Relaxed surfaces of Sc2InSe (P63/mmc)

Miller indices refer to the conventional cell with roughly a = 3.7 Å, c = 15.4 Å. A slab's termination, or an adsorbate's site, needn't be the most stable one. Unless it was free, the lattice is the bulk crystal's, which may come from another functional.

A (10-10) slab (8 In, 16 Sc and 8 Se atoms), relaxed in r2SCAN:
32
Lattice="3.6912 0 0 0 15.27 0 0 0 28.7523" pbc="T T F"
In 1.846 3.817 8.53
Sc 0 1.535 8.856
Sc 0 6.1 8.856
Se 1.846 7.972 9.336
Se 1.846 14.933 9.336
Sc 0 9.33 10.726
Sc 0 13.575 10.726
In 0 3.817 11.045
Sc 1.846 1.464 11.569
Sc 1.846 6.171 11.569
In 1.846 11.452 11.805
Se 0 7.696 12.786
Se 0 15.209 12.786
In 1.846 3.817 13.688
Sc 1.846 9.273 13.913
Sc 1.846 13.632 13.913
Sc 0 1.638 14.839
Sc 0 5.997 14.839
In 0 11.452 15.064
Se 1.846 0.061 15.966
Se 1.846 7.574 15.966
In 0 3.817 16.947
Sc 0 9.099 17.183
Sc 0 13.806 17.183
In 1.846 11.452 17.708
Sc 1.846 1.695 18.027
Sc 1.846 5.94 18.027
Se 0 0.337 19.416
Se 0 7.298 19.416
Sc 1.846 9.17 19.896
Sc 1.846 13.735 19.896
In 0 11.452 20.222

A (10-10) slab with Se2 beyond the crystal's formula (14 In, 28 Sc and 16 Se atoms), relaxed in r2SCAN:
58
Lattice="3.6912 0 0 0 30.54 0 0 0 28.7523" pbc="T T F"
In 1.846 3.822 8.571
Sc 0 1.54 8.886
Sc 0 6.105 8.892
Se 1.846 7.977 9.36
Se 1.846 23.188 9.439
Se 1.846 30.205 9.362
Se 1.846 15.008 9.457
Sc 0 13.605 10.626
Sc 0 24.564 10.642
Sc 0 9.346 10.727
Sc 0 28.832 10.742
In 0 3.846 11.086
In 0 19.066 11.228
Sc 1.846 21.45 11.433
Sc 1.846 16.692 11.49
Sc 1.846 1.48 11.591
Sc 1.846 6.204 11.616
In 1.846 11.479 11.805
In 1.846 26.698 11.857
Se 0 22.93 12.731
Se 0 7.762 12.817
Se 0 15.172 12.773
Se 0 30.481 12.784
In 1.846 3.829 13.746
In 1.846 19.08 13.706
Sc 1.846 24.491 13.923
Sc 1.846 28.92 13.918
Sc 1.846 9.341 13.975
Sc 1.846 13.58 13.983
Sc 0 1.62 14.834
Sc 0 6.049 14.829
Sc 0 16.96 14.769
Sc 0 21.199 14.777
In 0 11.46 15.046
In 0 26.711 15.006
Se 1.846 22.778 15.935
Se 1.846 0.059 15.968
Se 1.846 7.61 16.021
Se 1.846 15.368 15.98
In 0 3.842 16.895
In 0 19.061 16.947
Sc 0 24.336 17.137
Sc 0 29.06 17.162
Sc 0 9.09 17.319
Sc 0 13.848 17.262
In 1.846 11.474 17.525
In 1.846 26.694 17.666
Sc 1.846 1.708 18.01
Sc 1.846 21.194 18.025
Sc 1.846 5.976 18.11
Sc 1.846 16.935 18.127
Se 0 7.352 19.313
Se 0 15.532 19.295
Se 0 0.335 19.39
Se 0 22.563 19.393
Sc 1.846 24.435 19.86
Sc 1.846 29 19.867
In 0 26.718 20.181

A (10-10) slab with Se2 beyond the crystal's formula (6 In, 12 Sc and 8 Se atoms), relaxed in r2SCAN:
26
Lattice="3.6912 0 0 0 15.27 0 0 0 24.49" pbc="T T F"
Se 0 7.89 7.343
Se 0 15.015 7.343
Sc 1.846 9.297 8.508
Sc 1.846 13.608 8.508
In 1.846 3.817 9.162
Sc 0 1.429 9.376
Sc 0 6.206 9.376
In 0 11.452 9.706
Se 1.846 7.732 10.644
Se 1.846 15.172 10.644
In 0 3.817 11.645
Sc 0 9.311 11.859
Sc 0 13.594 11.859
Sc 1.846 1.676 12.631
Sc 1.846 5.959 12.631
In 1.846 11.452 12.845
Se 0 0.098 13.846
Se 0 7.537 13.846
In 1.846 3.817 14.784
Sc 1.846 9.064 15.114
Sc 1.846 13.841 15.114
In 0 11.452 15.328
Sc 0 1.662 15.982
Sc 0 5.973 15.982
Se 1.846 0.255 17.147
Se 1.846 7.38 17.147

A (10-10) slab with InSe beyond the crystal's formula (16 In, 30 Sc and 16 Se atoms), relaxed in r2SCAN:
62
Lattice="7.3824 0 0 0 15.27 0 0 0 28.7523" pbc="T T F"
In 5.739 3.954 8.85
Sc 3.693 6.138 8.847
Sc 0 1.545 8.915
Sc 3.693 1.701 8.896
In 1.645 3.955 8.866
Se 1.877 15.004 9.318
Se 5.507 15.006 9.322
Se 1.837 7.92 9.387
Se 5.547 7.921 9.391
Sc 0.003 9.308 10.698
Sc 3.689 9.306 10.7
Sc 0 13.631 10.691
Sc 3.691 13.62 10.721
In 3.702 3.863 11.135
In 7.373 3.783 11.398
Sc 1.852 6.177 11.54
Sc 5.532 6.19 11.542
Sc 5.522 1.444 11.598
Sc 1.86 1.459 11.587
In 5.55 11.464 11.747
In 1.832 11.466 11.798
Se 0.012 7.689 12.752
Se 3.679 7.689 12.784
Se 0.019 15.203 12.784
Se 3.674 15.211 12.801
In 1.936 3.82 13.805
In 5.443 3.825 13.813
Sc 5.546 9.239 13.881
Sc 1.838 9.279 13.935
Sc 1.844 13.613 13.94
Sc 5.54 13.672 13.869
Sc 0.002 1.656 14.812
Sc 0.008 5.991 14.818
Sc 3.688 1.598 14.883
Sc 3.682 6.031 14.871
In 3.785 11.445 14.939
In 7.292 11.45 14.947
Se 1.827 0.067 15.969
Se 5.554 0.059 15.951
Se 1.833 7.581 16
Se 5.549 7.581 15.968
In 0.014 3.804 16.954
In 3.679 3.806 17.005
Sc 3.696 9.08 17.21
Sc 7.376 9.093 17.212
Sc 3.706 13.826 17.154
Sc 7.368 13.811 17.166
In 1.855 11.487 17.354
In 5.526 11.407 17.618
Sc 5.537 1.65 18.031
Sc 1.845 1.639 18.061
Sc 1.842 5.962 18.054
Sc 5.539 5.964 18.052
Se 3.721 0.264 19.43
Se 7.351 0.266 19.434
Se 3.681 7.349 19.361
Se 0.008 7.35 19.365
Sc 1.845 13.725 19.837
Sc 5.535 9.132 19.905
In 0.201 11.315 19.886
In 3.489 11.316 19.903
Sc 5.535 13.569 19.856

A (10-10) slab with In2 beyond the crystal's formula (18 In, 32 Sc and 16 Se atoms), relaxed in r2SCAN:
66
Lattice="3.6912 0 0 0 30.54 0 0 0 28.7523" pbc="T T F"
In 1.846 18.875 8.429
In 1.846 4.016 8.558
Sc 0 21.157 8.711
In 0 26.805 8.654
Sc 0 16.624 8.807
Sc 0 1.763 8.871
Sc 0 6.237 8.959
Se 1.846 22.989 9.176
Se 1.846 14.771 9.336
Se 1.846 30.488 9.342
Se 1.846 8.077 9.478
Sc 0 24.445 10.468
Sc 0 29.045 10.626
Sc 0 13.476 10.773
Sc 0 9.353 10.909
In 0 18.983 10.951
In 0 3.915 11.115
Sc 1.846 16.645 11.518
Sc 1.846 21.346 11.465
In 1.846 26.726 11.502
Sc 1.846 1.557 11.644
Sc 1.846 6.25 11.686
In 1.846 11.442 11.97
Se 0 22.942 12.623
Se 0 15.166 12.776
Se 0 30.531 12.817
Se 0 7.695 12.968
In 1.846 19.045 13.605
Sc 1.846 24.57 13.718
In 1.846 3.863 13.756
Sc 1.846 28.844 13.815
Sc 1.846 13.653 13.973
Sc 1.846 9.281 14.064
Sc 0 21.259 14.689
Sc 0 16.887 14.78
Sc 0 1.696 14.937
Sc 0 5.97 15.035
In 0 26.677 14.997
In 0 11.495 15.148
Se 1.846 22.845 15.784
Se 1.846 0.009 15.936
Se 1.846 15.374 15.976
Se 1.846 7.598 16.13
In 0 19.098 16.783
Sc 0 24.29 17.066
Sc 0 28.983 17.108
In 0 3.814 17.25
Sc 0 13.895 17.234
Sc 0 9.194 17.287
In 1.846 26.625 17.638
In 1.846 11.557 17.801
Sc 1.846 21.187 17.843
Sc 1.846 17.064 17.979
Sc 1.846 1.495 18.126
Sc 1.846 6.095 18.284
Se 0 22.463 19.274
Se 0 0.052 19.411
Se 0 15.769 19.416
Se 0 7.551 19.576
Sc 1.846 24.302 19.794
Sc 1.846 13.916 19.945
Sc 1.846 28.777 19.881
Sc 1.846 9.382 20.041
In 1.846 3.735 20.098
In 0 26.524 20.194
In 0 11.665 20.323

A (10-10) slab with Sc2Se2 beyond the crystal's formula (14 In, 30 Sc and 16 Se atoms), relaxed in r2SCAN:
60
Lattice="3.6912 0 0 0 30.54 0 0 0 28.7523" pbc="T T F"
In 1.846 3.811 8.592
Sc 0 1.531 8.899
Sc 0 6.093 8.899
Sc 0 16.866 9.038
Se 1.846 7.961 9.345
Se 1.846 14.995 9.263
Se 1.846 23.219 9.426
Se 1.846 30.196 9.372
Sc 0 9.347 10.696
Sc 0 13.66 10.654
Sc 0 24.558 10.671
Sc 0 28.822 10.752
In 0 19.081 11.025
In 0 3.849 11.106
Sc 1.846 21.444 11.388
Sc 1.846 1.485 11.601
Sc 1.846 6.213 11.627
Sc 1.846 16.661 11.584
In 1.846 11.5 11.691
In 1.846 26.687 11.884
Se 0 22.873 12.733
Se 0 7.795 12.811
Se 0 15.154 12.827
Se 0 30.478 12.784
In 1.846 19.073 13.56
In 1.846 3.851 13.776
Sc 1.846 9.398 13.938
Sc 1.846 13.549 13.93
Sc 1.846 24.444 13.914
Sc 1.846 28.923 13.925
Sc 0 1.617 14.827
Sc 0 6.096 14.838
Sc 0 16.991 14.822
Sc 0 21.142 14.814
In 0 26.689 14.976
In 0 11.467 15.192
Se 1.846 15.386 15.925
Se 1.846 22.745 15.941
Se 1.846 0.062 15.968
Se 1.846 7.667 16.019
In 0 3.853 16.868
In 0 19.04 17.062
Sc 0 24.327 17.125
Sc 0 13.879 17.169
Sc 0 29.055 17.152
Sc 0 9.096 17.364
In 1.846 26.691 17.646
In 1.846 11.459 17.728
Sc 1.846 1.718 18
Sc 1.846 5.982 18.081
Sc 1.846 16.88 18.098
Sc 1.846 21.193 18.057
Se 0 7.321 19.327
Se 0 0.344 19.38
Se 0 22.579 19.407
Se 0 15.545 19.489
Sc 1.846 13.674 19.715
Sc 1.846 24.447 19.853
Sc 1.846 29.009 19.853
In 0 26.729 20.16

A (10-10) slab (8 In, 16 Sc and 8 Se atoms), relaxed in r2SCAN+rVV10:
32
Lattice="3.6717 0 0 0 15.2458 0 0 0 28.6789" pbc="T T F"
In 1.836 3.811 8.531
Sc 0 1.531 8.84
Sc 0 6.092 8.84
Se 1.836 7.965 9.325
Se 1.836 14.904 9.325
Sc 0 9.325 10.708
Sc 0 13.543 10.708
In 0 3.811 11.031
Sc 1.836 1.462 11.546
Sc 1.836 6.16 11.546
In 1.836 11.434 11.798
Se 0 7.686 12.757
Se 0 15.183 12.757
In 1.836 3.811 13.655
Sc 1.836 9.259 13.885
Sc 1.836 13.61 13.885
Sc 0 1.636 14.794
Sc 0 5.987 14.794
In 0 11.434 15.024
Se 1.836 0.063 15.922
Se 1.836 7.56 15.922
In 0 3.811 16.88
Sc 0 9.085 17.133
Sc 0 13.783 17.133
In 1.836 11.434 17.648
Sc 1.836 1.702 17.97
Sc 1.836 5.92 17.97
Se 0 0.342 19.354
Se 0 7.281 19.354
Sc 1.836 9.154 19.839
Sc 1.836 13.715 19.839
In 0 11.434 20.148

A (11-26) slab (28 In, 56 Sc and 28 Se atoms), relaxed in r2SCAN+rVV10 with the first 36 atoms held:
112
Lattice="12.719 0 0 0 18.8086 0 0 0 25.3165" pbc="T T F"
Se 3.18 0.803 11.17
Se 9.539 0.803 11.17
Se 0 10.208 11.17
Se 6.36 10.208 11.17
Sc 5.3 7.823 11.712
Sc 11.659 7.823 11.712
Sc 4.24 17.227 11.712
Sc 10.599 17.227 11.712
In 4.24 4.968 11.914
In 10.599 4.968 11.914
In 5.3 14.372 11.914
In 11.659 14.372 11.914
Sc 5.3 2.113 12.116
Sc 11.659 2.113 12.116
Sc 4.24 11.517 12.116
Sc 10.599 11.517 12.116
Se 3.18 9.132 12.658
Se 9.539 9.132 12.658
Se 0 18.537 12.658
Se 6.36 18.537 12.658
Sc 2.12 6.748 13.2
Sc 8.479 6.748 13.2
Sc 1.06 16.152 13.2
Sc 7.419 16.152 13.2
In 1.06 3.893 13.402
In 7.419 3.893 13.402
In 2.12 13.297 13.402
In 8.479 13.297 13.402
Sc 2.12 1.038 13.604
Sc 8.479 1.038 13.604
Sc 1.06 10.442 13.604
Sc 7.419 10.442 13.604
Se 0 8.057 14.146
Se 6.36 8.057 14.146
Se 3.18 17.462 14.146
Se 9.539 17.462 14.146
Se 9.518 3.141 7.997
Se 6.382 12.535 7.962
Se 3.258 3.251 8.072
Se 12.662 12.675 8.118
Sc 8.326 5.508 8.23
Sc 7.577 14.906 8.174
In 0.528 7.454 8.279
In 2.657 16.853 8.308
In 5.757 7.182 8.632
In 10.157 16.578 8.636
Sc 4.151 0.694 8.787
Sc 10.534 0.761 8.803
Sc 11.756 10.108 8.788
Sc 5.38 10.163 8.797
Sc 3.032 5.899 8.924
In 10.535 7.203 8.884
In 5.381 16.589 8.888
Sc 0.171 15.306 9.024
Sc 11.623 4.35 9.113
Sc 4.283 13.734 9.094
Sc 5.434 4.058 9.279
Sc 10.453 13.478 9.276
Se 6.456 1.68 9.526
Se 0.03 1.947 9.497
Se 9.445 11.09 9.515
Se 3.159 11.328 9.494
Sc 8.364 8.712 10.196
Sc 2.167 8.926 10.229
Sc 7.533 18.109 10.209
Sc 1.016 18.358 10.224
Sc 7.391 12.512 10.545
Sc 8.498 3.103 10.573
Sc 2.195 3.15 10.575
Sc 1.028 12.533 10.611
In 0.818 5.79 10.816
In 7.207 5.742 10.914
In 2.42 15.152 10.857
In 8.656 15.159 10.883
In 10.422 3.106 14.434
In 11.872 12.522 14.402
In 3.939 3.113 14.459
In 5.541 12.475 14.5
Sc 5.331 5.732 14.705
Sc 4.164 15.115 14.741
Sc 10.58 15.162 14.743
Sc 11.688 5.753 14.771
Sc 11.545 0.155 15.108
Sc 4.193 9.339 15.088
Sc 10.715 9.553 15.12
Sc 5.343 18.715 15.093
Se 3.2 6.937 15.822
Se 9.633 7.175 15.802
Se 6.329 16.318 15.82
Se 12.623 16.585 15.79
Sc 8.626 4.787 16.04
Sc 0.925 14.207 16.037
Sc 2.076 4.531 16.223
Sc 7.455 13.915 16.203
Sc 6.188 2.959 16.293
In 0.979 1.676 16.429
In 8.543 11.062 16.432
Sc 3.327 12.366 16.393
Sc 0.98 8.102 16.519
Sc 7.322 8.157 16.529
Sc 8.545 17.504 16.513
Sc 2.209 17.571 16.53
In 8.922 1.687 16.681
In 0.602 11.083 16.685
In 3.703 1.412 17.009
In 5.831 10.811 17.038
Sc 11.502 3.359 17.142
Sc 10.752 12.757 17.086
Se 6.417 5.59 17.198
Se 3.102 15.014 17.244
Se 9.561 15.124 17.32
Se 12.696 5.73 17.355

A (10-14) slab (10 In, 20 Sc and 10 Se atoms), relaxed in r2SCAN+rVV10:
40
Lattice="3.6717 0 0 0 19.8547 0 0 0 26.2943" pbc="T T F"
In 0 7.118 7.617
Sc 0 4.189 7.891
Se 0 1.594 8.02
Se 0 11.61 7.952
Sc 1.836 9.657 8.142
Sc 1.836 13.455 8.525
Sc 0 18.972 9.051
In 0 15.756 9.22
Sc 1.836 2.28 9.935
In 1.836 5.4 9.942
Sc 0 7.778 10.533
Se 1.836 9.714 10.746
Sc 0 11.631 10.819
Se 1.836 19.656 10.768
Sc 1.836 17.058 11.268
In 1.836 13.999 11.456
In 0 3.383 12.191
Sc 0 0.327 12.586
Sc 1.836 5.72 12.93
Se 0 7.633 13.147
Se 0 17.56 13.147
Sc 1.836 9.546 13.364
Sc 0 14.939 13.709
In 0 11.882 14.103
In 1.836 1.267 14.838
Sc 1.836 18.062 15.026
Sc 0 3.635 15.475
Se 1.836 5.552 15.548
Se 1.836 15.465 15.526
Sc 0 7.488 15.762
In 1.836 9.866 16.352
Sc 1.836 12.985 16.359
In 0 19.365 17.074
Sc 0 16.149 17.243
Sc 1.836 1.811 17.77
Sc 1.836 5.609 18.152
Se 0 3.655 18.342
Se 0 13.672 18.274
Sc 0 11.077 18.403
In 0 8.147 18.678

A (11-26) slab (14 In, 28 Sc and 14 Se atoms), relaxed in r2SCAN+rVV10 with the first 20 atoms held:
56
Lattice="6.3595 0 0 0 18.8086 0 0 0 25.1146" pbc="T T F"
Sc 2.12 3.188 10.628
Sc 1.06 12.592 10.628
Se 3.18 0.803 11.17
Se 0 10.208 11.17
Sc 5.3 7.823 11.712
Sc 4.24 17.227 11.712
In 4.24 4.968 11.914
In 5.3 14.372 11.914
Sc 5.3 2.113 12.116
Sc 4.24 11.517 12.116
Se 3.18 9.132 12.658
Se 0 18.537 12.658
Sc 2.12 6.748 13.2
Sc 1.06 16.152 13.2
In 1.06 3.893 13.402
In 2.12 13.297 13.402
Sc 2.12 1.038 13.604
Sc 1.06 10.442 13.604
Se 0 8.057 14.146
Se 3.18 17.462 14.146
Sc 2.102 5.172 7.921
Sc 1.077 14.576 7.921
Se 3.306 2.914 8.008
Se 6.233 12.319 8.008
In 0.258 7.401 8.113
In 2.921 16.805 8.113
Sc 4.294 0.567 8.847
Sc 5.246 9.972 8.847
Sc 5.326 4.345 9.132
In 3.927 7.035 9.114
Sc 4.213 13.75 9.132
In 5.612 16.439 9.114
Se 0.065 1.912 9.549
Se 3.114 11.316 9.549
Sc 2.06 8.932 10.244
Sc 1.119 18.336 10.244
In 1.082 5.954 10.633
In 2.097 15.358 10.633
In 4.089 3.043 14.516
In 5.451 12.447 14.516
Sc 5.383 5.718 14.762
Sc 4.156 15.123 14.762
Sc 5.18 0.1 15.065
Sc 4.359 9.504 15.065
Se 3.315 7.131 15.833
Se 6.225 16.536 15.833
Sc 2.315 4.722 16.091
Sc 0.864 14.126 16.091
Sc 0.025 2.833 16.304
Sc 3.155 12.237 16.304
Sc 0.988 8.06 16.527
Sc 2.192 17.464 16.527
In 2.773 1.618 16.736
In 0.407 11.022 16.736
Se 0.106 5.549 17.232
Se 3.074 14.954 17.232

A (10-12) slab (8 In, 16 Sc and 8 Se atoms), relaxed in r2SCAN+rVV10 with the first 14 atoms held:
32
Lattice="3.6717 0 0 0 16.519 0 0 0 26.3732" pbc="T T F"
In 1.836 0.661 11.23
Sc 0 14.745 11.363
Se 0 4.587 11.719
Se 1.836 12.847 11.719
Sc 0 10.948 12.076
In 1.836 8.513 12.208
Sc 0 2.28 13.054
Sc 1.836 5.67 13.319
In 0 15.956 14.165
Sc 1.836 13.521 14.298
Se 1.836 3.363 14.654
Se 0 11.622 14.654
Sc 1.836 9.724 15.01
In 0 7.289 15.143
Sc 1.836 8.218 7.868
Se 0 13.884 8.522
Se 1.836 5.79 8.598
Sc 1.836 15.766 8.595
In 0 1.562 8.864
Sc 1.836 12.086 9.217
In 0 9.769 9.394
Sc 1.836 3.582 10.065
Sc 0 6.822 10.323
Sc 1.836 1.128 16.05
Sc 0 4.368 16.308
In 1.836 14.7 16.98
Sc 0 12.383 17.156
In 1.836 6.388 17.509
Se 0 2.16 17.775
Sc 0 8.703 17.779
Se 1.836 10.585 17.851
Sc 0 16.251 18.505

A (10-13) slab (8 In, 16 Sc and 8 Se atoms), relaxed in r2SCAN+rVV10 with the first 10 atoms held:
32
Lattice="3.6717 0 0 1.8358 17.9842 0 0 0 25.4994" pbc="T T F"
Sc 1.836 3.896 10.778
Se 1.836 1.402 11.718
Sc 3.672 16.893 12.658
In 3.672 5.196 12.841
Sc 1.836 11.483 13.024
Sc 1.836 7.62 13.108
Se 3.672 9.551 13.066
In 3.672 13.907 13.29
Sc 3.672 2.209 13.473
Se 1.836 17.7 14.414
Se 3.672 12.7 7.305
In 3.672 8.329 7.621
Sc 1.836 10.837 7.826
Sc 1.836 14.567 7.779
Sc 3.672 5.518 8.259
In 3.672 16.716 8.592
Se 3.672 3.065 8.927
Sc 3.672 0.616 9.977
In 1.836 6.939 10.148
Sc 3.672 13.138 10.148
Se 1.836 11.248 10.404
Sc 3.672 9.324 10.461
In 1.836 15.455 10.772
In 1.836 3.692 15.37
Sc 1.836 15.306 15.431
Sc 3.672 6.045 15.675
Sc 3.672 9.85 15.653
In 1.836 12.189 15.914
Sc 1.836 0.582 16.01
Se 1.836 7.924 16.003
Se 3.672 16.203 17.281
Sc 3.672 13.653 17.572

A (20-21) slab (14 In, 28 Sc and 14 Se atoms), relaxed in r2SCAN+rVV10 with the first 24 atoms held:
56
Lattice="3.6717 0 0 1.8358 30.6569 0 0 0 28.1133" pbc="T T F"
Sc 1.836 16.221 11.738
Se 3.672 6.922 11.834
Sc 3.672 28.281 11.93
Sc 1.836 20.589 12.194
In 1.836 3.021 12.493
Se 3.672 14.504 12.625
In 1.836 25.987 12.757
Sc 1.836 8.419 13.056
Sc 3.672 0.727 13.32
Se 3.672 22.086 13.416
Sc 1.836 12.787 13.512
Sc 3.672 5.096 13.775
In 1.836 18.185 14.075
Se 3.672 29.668 14.206
In 3.672 10.493 14.338
Sc 1.836 23.582 14.637
Sc 3.672 15.891 14.901
Se 1.836 6.592 14.997
Sc 1.836 27.951 15.093
Sc 3.672 20.259 15.357
In 3.672 2.692 15.656
Se 1.836 14.174 15.788
In 3.672 25.657 15.919
Sc 3.672 8.089 16.219
Sc 3.672 5.643 7.976
Se 1.836 7.488 8.425
In 1.836 18.727 8.684
Sc 3.672 16.445 8.905
Se 1.836 14.581 9.273
Sc 3.672 20.918 9.357
In 3.672 3.232 9.759
Sc 3.672 8.718 9.927
Se 1.836 22.666 10.095
Sc 1.836 0.99 10.334
Sc 3.672 13.041 10.44
Sc 1.836 5.533 10.53
Se 1.836 29.825 10.812
In 1.836 10.781 11.208
In 3.672 18.482 11.211
Sc 3.672 23.935 11.54
Sc 1.836 0.444 16.397
Se 1.836 21.636 16.73
Sc 3.672 12.594 16.848
Sc 1.836 4.739 16.864
In 1.836 10.26 17.1
In 3.672 17.902 17.056
Se 1.836 29.551 17.56
Sc 3.672 23.266 17.652
Sc 1.836 15.616 17.962
Sc 3.672 27.721 18.056
Se 3.672 6.017 18.311
In 1.836 25.436 18.497
Sc 1.836 7.786 19
Se 3.672 14.176 19.248
Sc 1.836 12.272 19.549
In 3.672 9.995 19.596

A (10-11) slab (16 In, 32 Sc and 16 Se atoms), relaxed in r2SCAN+rVV10:
64
Lattice="7.3433 0 0 1.8358 15.5739 0 0 0 27.3511" pbc="T T F"
Se 7.295 7.78 7.377
Sc 3.677 1.035 8.522
Sc 7.346 0.961 8.509
In 5.579 3.311 8.548
In 1.766 3.312 8.559
Se 7.329 14.649 8.662
Se 3.7 14.664 8.67
Sc 1.717 8.939 8.923
Sc 5.657 9.035 9.014
Sc 7.335 5.678 9.117
Sc 3.674 5.408 9.36
Sc 5.515 12.999 9.742
Sc 1.85 13.105 9.767
In 3.601 10.776 10.256
In 7.472 10.793 10.531
Se 1.849 6.925 10.557
Se 5.49 6.944 10.562
In 3.679 2.797 11.049
In 7.336 2.82 11.059
Sc 1.842 0.394 11.201
Sc 5.504 0.382 11.208
Sc 7.346 8.159 12.04
Sc 3.664 8.292 11.992
Se 5.496 14.204 12.064
Se 1.849 14.265 12.13
Sc 1.838 4.86 12.236
Sc 5.505 4.869 12.24
Sc 3.661 12.409 12.84
Sc 7.351 12.528 12.932
Se 3.669 6.211 13.647
In 1.765 10.124 13.607
In 5.569 10.126 13.596
In 1.907 2.204 13.744
Se 7.346 6.117 13.704
In 5.446 2.202 13.755
Sc 5.5 15.374 14.419
Sc 1.847 15.493 14.511
Sc 1.834 7.468 15.115
Sc 5.51 7.458 15.111
Se 3.659 13.636 15.221
Sc 3.669 4.168 15.311
Se 7.355 13.698 15.287
Sc 7.351 4.035 15.36
Sc 1.829 11.933 16.15
Sc 5.511 11.946 16.143
In 3.679 9.507 16.292
In 7.336 9.53 16.302
In 3.543 1.535 16.82
Se 1.822 5.403 16.794
Se 5.525 5.384 16.789
In 7.414 1.552 17.095
Sc 3.658 14.797 17.584
Sc 7.336 14.903 17.609
Sc 7.341 6.92 17.991
Sc 3.68 6.65 18.234
Sc 5.358 3.293 18.337
Sc 1.955 3.389 18.428
Se 1.807 13.238 18.681
Se 5.522 13.252 18.689
In 1.905 9.016 18.792
In 5.436 9.017 18.803
Sc 7.338 11.293 18.829
Sc 3.669 11.366 18.842
Se 3.72 4.548 19.974

A (0001) slab (4 In, 8 Sc and 4 Se atoms), relaxed in r2SCAN+rVV10:
16
Lattice="3.6717 0 0 0 6.3595 0 0 0 30.1458" pbc="T T F"
Se 0 0.053 7.581
Sc 0 4.249 8.982
Sc 1.836 1.006 9.155
In 0 2.307 11.243
In 1.836 5.078 11.281
Sc 1.836 1.071 13.36
Sc 0 4.22 13.531
Se 0 0.044 15.018
Se 1.836 3.135 15.128
Sc 1.836 5.319 16.615
Sc 0 2.109 16.786
In 1.836 0.873 18.903
In 0 4.461 18.865
Sc 0 2.173 20.991
Sc 1.836 5.29 21.164
Se 1.836 3.127 22.565

A (10-11) slab (8 In, 16 Sc and 8 Se atoms), relaxed in r2SCAN+rVV10 with the first 15 atoms held:
32
Lattice="3.6717 0 0 1.8358 15.5739 0 0 0 28.4591" pbc="T T F"
In 1.836 10.111 11.671
Se 3.672 6.164 11.93
In 1.836 2.216 12.19
Sc 1.836 15.424 12.779
Sc 1.836 7.529 13.298
Se 3.672 13.626 13.487
Sc 3.672 4.15 13.676
Sc 1.836 11.828 14.194
In 3.672 9.462 14.784
Se 1.836 5.515 15.043
In 3.672 1.567 15.302
Sc 3.672 14.775 15.892
Sc 3.672 6.88 16.41
Se 1.836 12.977 16.599
Sc 1.836 3.501 16.788
Sc 3.672 5.269 7.976
Se 1.836 7.069 8.601
In 3.672 2.682 9.521
Sc 1.836 0.378 9.858
Sc 3.672 8.15 10.221
Se 1.836 14.084 10.16
Sc 1.836 4.913 10.497
Sc 3.672 12.427 11.155
In 1.836 8.958 17.515
Sc 3.672 11.311 17.507
In 1.836 0.989 18.233
Se 3.672 4.714 18.294
Sc 1.836 14.205 18.902
Sc 1.836 6.348 19.189
In 3.672 8.486 19.989
Se 3.672 12.661 20.048
Sc 1.836 10.74 20.162

A (10-15) slab (20 In, 40 Sc and 20 Se atoms), relaxed in r2SCAN+rVV10 with the first 30 atoms held:
80
Lattice="7.3433 0 0 1.8358 22.0274 0 0 0 25.904" pbc="T T F"
In 1.836 1.873 10.935
In 5.507 1.873 10.935
Sc 1.836 4.923 11.052
Sc 5.507 4.923 11.052
Sc 3.672 15.554 11.419
Sc 7.343 15.554 11.419
Se 1.836 17.437 11.852
Se 5.507 17.437 11.852
Sc 3.672 19.32 12.284
Sc 7.343 19.32 12.284
Sc 3.672 7.924 12.651
Sc 7.343 7.924 12.651
In 3.672 10.974 12.769
In 7.343 10.974 12.769
Se 3.672 5.276 12.952
Se 7.343 5.276 12.952
In 1.836 21.605 13.135
In 5.507 21.605 13.135
Sc 3.672 2.628 13.253
Sc 7.343 2.628 13.253
Sc 1.836 13.259 13.62
Sc 5.507 13.259 13.62
Se 3.672 15.142 14.052
Se 7.343 15.142 14.052
Sc 1.836 17.025 14.485
Sc 5.507 17.025 14.485
Sc 1.836 5.629 14.852
Sc 5.507 5.629 14.852
In 1.836 8.679 14.969
In 5.507 8.679 14.969
Se 0.032 0.289 7.299
Sc 5.514 1.931 7.999
Sc 1.869 1.952 8.004
Se 7.301 9.912 8.344
Se 3.635 9.883 8.369
Sc 7.042 12.576 8.381
Sc 3.363 12.507 8.543
In 4.731 15.147 8.488
In 1.46 15.03 8.58
In 3.696 4.197 8.727
In 7.336 4.176 8.789
Sc 3.668 7.271 9.004
Sc 7.323 7.278 8.996
Sc 1.98 17.829 9.321
Sc 5.631 17.826 9.317
Se 3.785 19.75 9.464
Se 7.429 19.741 9.467
Sc 1.904 21.605 9.919
Sc 5.577 21.6 10.063
Sc 1.784 10.147 10.339
Sc 5.477 10.2 10.337
In 5.369 13.161 10.733
Se 1.827 7.578 10.794
Se 5.502 7.604 10.802
In 1.449 13.04 10.793
Se 5.513 2.948 15.102
Se 1.845 2.974 15.11
In 4.058 19.539 15.111
In 7.482 19.418 15.171
Sc 1.887 0.405 15.565
Sc 5.538 0.352 15.567
Sc 7.274 10.979 15.841
Sc 3.603 10.974 15.985
Se 1.722 12.83 16.44
Se 5.422 12.838 16.437
Sc 3.528 14.751 16.583
Sc 7.22 14.754 16.587
Sc 3.691 3.274 16.908
Sc 7.347 3.281 16.9
In 3.679 6.376 17.115
In 7.318 6.355 17.177
In 4.048 17.55 17.324
In 8.12 17.432 17.416
Sc 2.145 20.073 17.361
Se 7.38 0.669 17.535
Sc 5.809 20.003 17.523
Se 3.714 0.64 17.56
Sc 1.803 8.601 17.9
Sc 5.501 8.621 17.905
Se 3.64 10.263 18.605
